Relaxed crystal structures

Cu3WO5 (Pmmm), relaxed in r2SCAN+U:
{"group": "Pmmm", "cell": {"a": 2.931, "b": 3.736, "c": 10.161}, "sites": [["Cu", "1a", 0, 0, 0], ["Cu", "2t", 0.5, 0.5, 0.145], ["W", "1h", 0.5, 0.5, 0.5], ["O", "1d", 0.5, 0, 0.5], ["O", "2r", 0, 0.5, 0.3753], ["O", "2s", 0.5, 0, 0.1303]]}

Cu3WO5 (C2/m), relaxed in r2SCAN+U:
{"group": "C2/m", "cell": {"a": 5.566, "b": 14.616, "c": 5.981, "beta": 107.96}, "sites": [["W", "4g", 0.5, 0.1008, 0], ["Cu", "4g", 0, 0.1955, 0], ["Cu", "4h", 0, 0.1069, 0.5], ["Cu", "4h", 0.5, 0.2105, 0.5], ["O", "4i", 0.4522, 0, 0.1902], ["O", "8j", 0.85, 0.1091, 0.1806], ["O", "8j", 0.4198, 0.1974, 0.1866]]}

Cu3WO5 (Pmma), relaxed in r2SCAN+U:
{"group": "Pmma", "cell": {"a": 7.228, "b": 5.457, "c": 6.079}, "sites": [["W", "2a", 0, 0, 0], ["Cu", "2f", 0.25, 0.5, 0.1989], ["Cu", "4h", 0, 0.2572, 0.5], ["O", "2e", 0.25, 0, 0.8995], ["O", "8l", 0.061, 0.2497, 0.2105]]}

Cu3WO5 (P21/m), relaxed in r2SCAN+U:
{"group": "P2_1/m", "cell": {"a": 8.19, "b": 6.048, "c": 6.373, "beta": 121.9}, "sites": [["Cu", "2a", 0, 0, 0], ["Cu", "2e", 0.1977, 0.25, 0.5205], ["Cu", "2e", 0.8351, 0.25, 0.295], ["W", "2e", 0.4052, 0.25, 0.1371], ["O", "2e", 0.0082, 0.25, 0.1944], ["O", "2e", 0.655, 0.25, 0.3808], ["O", "2e", 0.3854, 0.25, 0.8435], ["O", "4f", 0.2778, 0.0172, 0.1485]]}

Cu3WO5 (C2/m), relaxed in r2SCAN+U:
{"group": "C2/m", "cell": {"a": 7.674, "b": 7.484, "c": 8.65, "beta": 96.99}, "sites": [["W", "4e", 0.25, 0.25, 0], ["Cu", "4i", 0.383, 0, 0.3466], ["Cu", "8j", 0.1458, 0.2543, 0.3662], ["O", "4g", 0, 0.2522, 0], ["O", "4i", 0.244, 0, 0.9534], ["O", "8j", 0.281, 0.1917, 0.2174], ["O", "4h", 0.5, 0.1672, 0.5]]}

Cu3WO5 (Aem2), relaxed in r2SCAN+U:
{"group": "Aem2", "cell": {"a": 5.004, "b": 5.452, "c": 17.525}, "sites": [["W", "4c", 0.7493, 0.25, 0], ["O", "4a", 0, 0, 0.9714], ["O", "4b", 0.5, 0, 0.0276], ["O", "4c", 0.8986, 0.25, 0.0992], ["O", "4c", 0.6071, 0.25, 0.8979], ["Cu", "4a", 0, 0, 0.1703], ["O", "4c", 0.9033, 0.25, 0.2441], ["Cu", "4c", 0.1507, 0.25, 0.3205], ["Cu", "4c", 0.6477, 0.25, 0.3211]]}

Cu3WO5 (Pma2), relaxed in r2SCAN+U:
{"group": "Pma2", "cell": {"a": 5.466, "b": 5.089, "c": 17.681}, "sites": [["W", "2c", 0.25, 0.7477, 0], ["W", "2c", 0.25, 0.7477, 0.2072], ["O", "2a", 0, 0, 0.9774], ["O", "2b", 0, 0.5, 0.0214], ["O", "2c", 0.25, 0.8485, 0.1031], ["O", "2b", 0, 0.5, 0.1844], ["O", "2a", 0, 0, 0.2299], ["O", "2c", 0.25, 0.6147, 0.308], ["Cu", "2b", 0, 0.5, 0.376], ["O", "2c", 0.25, 0.5494, 0.4512], ["Cu", "2c", 0.25, 0.3053, 0.5278], ["Cu", "2c", 0.25, 0.8053, 0.5237], ["O", "2c", 0.25, 0.0504, 0.6003], ["Cu", "2a", 0, 0, 0.6755], ["O", "2c", 0.25, 0.1121, 0.7466], ["Cu", "2c", 0.25, 0.3686, 0.8219], ["Cu", "2c", 0.25, 0.8683, 0.8224], ["O", "2c", 0.25, 0.6236, 0.8968]]}

Cu3WO5 (Pm), relaxed in r2SCAN+U:
{"group": "Pm", "cell": {"a": 5.567, "b": 5.534, "c": 30.001, "beta": 90.6}, "sites": [["W", "1a", 0.02, 0, 0.062], ["W", "1a", 0.0298, 0, 0.1863], ["W", "1a", 0.0371, 0, 0.3105], ["W", "1a", 0.0422, 0, 0.4345], ["W", "1b", 0.5208, 0.5, 0.0631], ["W", "1b", 0.5296, 0.5, 0.187], ["W", "1b", 0.5368, 0.5, 0.3109], ["W", "1b", 0.5407, 0.5, 0.4352], ["O", "1a", 0.9553, 0, 0.9992], ["O", "1a", 0.9646, 0, 0.1244], ["O", "1a", 0.9718, 0, 0.2486], ["O", "1a", 0.9754, 0, 0.3725], ["O", "1a", 0.9814, 0, 0.4965], ["O", "1b", 0.4507, 0.5, 0.0007], ["O", "1b", 0.4631, 0.5, 0.1247], ["O", "1b", 0.47, 0.5, 0.2487], ["O", "1b", 0.4804, 0.5, 0.373], ["O", "1b", 0.4862, 0.5, 0.4986], ["O", "2c", 0.2262, 0.2451, 0.0623], ["O", "2c", 0.7269, 0.2544, 0.0624], ["O", "2c", 0.234, 0.2448, 0.1865], ["O", "2c", 0.7339, 0.2553, 0.1867], ["O", "2c", 0.2413, 0.2449, 0.3109], ["O", "2c", 0.741, 0.2554, 0.3105], ["O", "2c", 0.2475, 0.246, 0.435], ["O", "2c", 0.7464, 0.2552, 0.4352], ["Cu", "2c", 0.9572, 0.2549, 0.5386], ["Cu", "2c", 0.4545, 0.2577, 0.54], ["O", "1a", 0.9473, 0, 0.5842], ["O", "1b", 0.9454, 0.5, 0.5804], ["O", "1a", 0.4438, 0, 0.5782], ["Cu", "1a", 0.2009, 0, 0.6248], ["Cu", "1a", 0.6956, 0, 0.6243], ["Cu", "1b", 0.2018, 0.5, 0.6208], ["Cu", "1b", 0.693, 0.5, 0.6205], ["O", "1a", 0.9517, 0, 0.6699], ["O", "1a", 0.452, 0, 0.6673], ["O", "1b", 0.4507, 0.5, 0.6618], ["Cu", "2c", 0.9498, 0.248, 0.7096], ["Cu", "2c", 0.4518, 0.2504, 0.7095], ["O", "1b", 0.9464, 0.5, 0.7485], ["O", "1a", 0.4539, 0, 0.7566], ["O", "1b", 0.4437, 0.5, 0.7518], ["Cu", "1a", 0.2084, 0, 0.7973], ["Cu", "1a", 0.703, 0, 0.7973], ["Cu", "1b", 0.1949, 0.5, 0.7942], ["Cu", "1b", 0.7011, 0.5, 0.7938], ["O", "1a", 0.9575, 0, 0.8375], ["O", "1b", 0.9496, 0.5, 0.8361], ["O", "1b", 0.4505, 0.5, 0.8387], ["Cu", "2c", 0.9546, 0.2398, 0.8812], ["Cu", "2c", 0.4535, 0.2529, 0.8791], ["O", "1b", 0.9484, 0.5, 0.9232], ["O", "1a", 0.4531, 0, 0.9189], ["Cu", "1a", 0.1822, 0, 0.9543], ["Cu", "1a", 0.7139, 0, 0.9572], ["Cu", "1b", 0.2023, 0.5, 0.9616], ["Cu", "1b", 0.6877, 0.5, 0.9592]]}

Cu3WO5 (Amm2), relaxed in r2SCAN+U:
{"group": "Amm2", "cell": {"a": 5.496, "b": 30.13, "c": 5.542}, "sites": [["Cu", "4d", 0, 0.2497, 0], ["Cu", "4e", 0.5, 0.2494, 0.4607], ["Cu", "8f", 0.2574, 0.1658, 0.7043], ["Cu", "8f", 0.2576, 0.1658, 0.1913], ["W", "4d", 0, 0.062, 0.0902], ["W", "4e", 0.5, 0.062, 0.5912], ["O", "2a", 0, 0, 0.1464], ["O", "2b", 0.5, 0, 0.6468], ["O", "4d", 0, 0.1238, 0.1542], ["O", "4d", 0, 0.2035, 0.7472], ["O", "4d", 0, 0.2093, 0.2527], ["O", "4e", 0.5, 0.1256, 0.64], ["O", "4e", 0.5, 0.2087, 0.2076], ["O", "8f", 0.2476, 0.0627, 0.8827], ["O", "8f", 0.2535, 0.0619, 0.3837]]}

Cu3WO5 (Cm), relaxed in r2SCAN+U:
{"group": "Cm", "cell": {"a": 5.566, "b": 5.561, "c": 59.54, "beta": 90.41}, "sites": [["W", "2a", 0.065, 0, 0.0313], ["W", "2a", 0.0726, 0, 0.0937], ["W", "2a", 0.0776, 0, 0.1562], ["W", "2a", 0.0821, 0, 0.2186], ["W", "2a", 0.0868, 0, 0.281], ["W", "2a", 0.0916, 0, 0.3434], ["W", "2a", 0.0963, 0, 0.4059], ["W", "2a", 0.0957, 0, 0.4684], ["O", "2a", -0.0034, 0, -0.0002], ["O", "2a", 0.0056, 0, 0.0625], ["O", "2a", 0.0108, 0, 0.1249], ["O", "2a", 0.0154, 0, 0.1873], ["O", "2a", 0.0201, 0, 0.2498], ["O", "2a", 0.0249, 0, 0.3122], ["O", "2a", 0.0296, 0, 0.3746], ["O", "2a", 0.0342, 0, 0.4371], ["O", "2a", 0.0382, 0, 0.5], ["O", "4b", 0.2706, 0.2443, 0.0312], ["O", "4b", 0.2763, 0.2437, 0.0937], ["O", "4b", 0.2812, 0.2437, 0.1561], ["O", "4b", 0.2857, 0.2438, 0.2186], ["O", "4b", 0.2905, 0.2438, 0.281], ["O", "4b", 0.2953, 0.2437, 0.3434], ["O", "4b", 0.3001, 0.2437, 0.4059], ["O", "4b", 0.3014, 0.2446, 0.4685], ["Cu", "4b", 0.9977, 0.2383, 0.5208], ["O", "2a", 0.4749, 0, 0.5395], ["Cu", "2a", 0.225, 0, 0.5596], ["Cu", "2a", 0.7266, 0, 0.5597], ["O", "2a", 0.9776, 0, 0.5799], ["Cu", "4b", 0.9789, 0.249, 0.6001], ["O", "2a", 0.4802, 0, 0.6199], ["Cu", "2a", 0.2224, 0, 0.641], ["Cu", "2a", 0.7413, 0, 0.641], ["O", "2a", 0.9834, 0, 0.6621], ["O", "2a", 0.4836, 0, 0.6641], ["Cu", "4b", 0.9853, 0.2497, 0.6852], ["O", "2a", 0.987, 0, 0.7072], ["O", "2a", 0.487, 0, 0.7077], ["Cu", "2a", 0.2387, 0, 0.7296], ["Cu", "2a", 0.7387, 0, 0.7296], ["O", "2a", 0.9903, 0, 0.7514], ["O", "2a", 0.4904, 0, 0.7519], ["Cu", "4b", 0.9919, 0.2503, 0.774], ["O", "2a", 0.9934, 0, 0.7951], ["O", "2a", 0.4935, 0, 0.7971], ["Cu", "2a", 0.2545, 0, 0.8182], ["Cu", "2a", 0.7356, 0, 0.8182], ["O", "2a", 0.9967, 0, 0.8393], ["Cu", "4b", 0.9979, 0.2508, 0.8591], ["O", "2a", 0.4991, 0, 0.8793], ["Cu", "2a", 0.2507, 0, 0.8995], ["Cu", "2a", 0.7505, 0, 0.8994], ["O", "2a", 1.002, 0, 0.9196], ["Cu", "4b", 1.0003, 0.2493, 0.9398], ["O", "2a", 0.4957, 0, 0.9599], ["Cu", "2a", 0.2307, 0, 0.9782], ["Cu", "2a", 0.752, 0, 0.9794]]}

Cu3WO5 (Pc), relaxed in r2SCAN+U:
{"group": "Pc", "cell": {"a": 8.87, "b": 5.028, "c": 5.519, "beta": 103.63}, "sites": [["W", "2a", 0, 0.7454, 0.295], ["O", "2a", 0.9379, 0.0218, 0.9998], ["O", "2a", 0.0593, 0.5228, 0.0115], ["O", "2a", 0.197, 0.9029, 0.3312], ["O", "2a", 0.7957, 0.6078, 0.1611], ["Cu", "2a", 0.3417, -0.0054, 0.1365], ["O", "2a", 0.4907, 0.9046, 0.4465], ["Cu", "2a", 0.6453, 0.1517, 0.5228], ["Cu", "2a", 0.642, 0.6477, 0.5601]]}

Cu3WO5 (Pc), relaxed in r2SCAN+U:
{"group": "Pc", "cell": {"a": 14.473, "b": 5.595, "c": 5.229, "beta": 93.55}, "sites": [["Cu", "2a", 0, 0.076, 0], ["Cu", "2a", 0.0088, 0.4144, 0.3694], ["Cu", "2a", 0.4069, 0.3828, 0.7972], ["Cu", "2a", 0.4241, 0.1192, 0.307], ["Cu", "2a", 0.7892, 0.2848, 0.1447], ["Cu", "2a", 0.8736, 0.2456, 0.6611], ["W", "2a", 0.2107, 0.3214, 0.1081], ["W", "2a", 0.6211, 0.1814, 0.6859], ["O", "2a", 0.1247, 0.1113, 0.0047], ["O", "2a", 0.1375, 0.4128, 0.3951], ["O", "2a", 0.2795, 0.3966, 0.8094], ["O", "2a", 0.3006, 0.1335, 0.2383], ["O", "2a", 0.5311, 0.3717, 0.7797], ["O", "2a", 0.5505, 0.1035, 0.3686], ["O", "2a", 0.6859, 0.1034, 0.0146], ["O", "2a", 0.7102, 0.3839, 0.609], ["O", "2a", 0.8727, 0.064, 0.98], ["O", "2a", 0.8819, 0.4416, 0.3504]]}
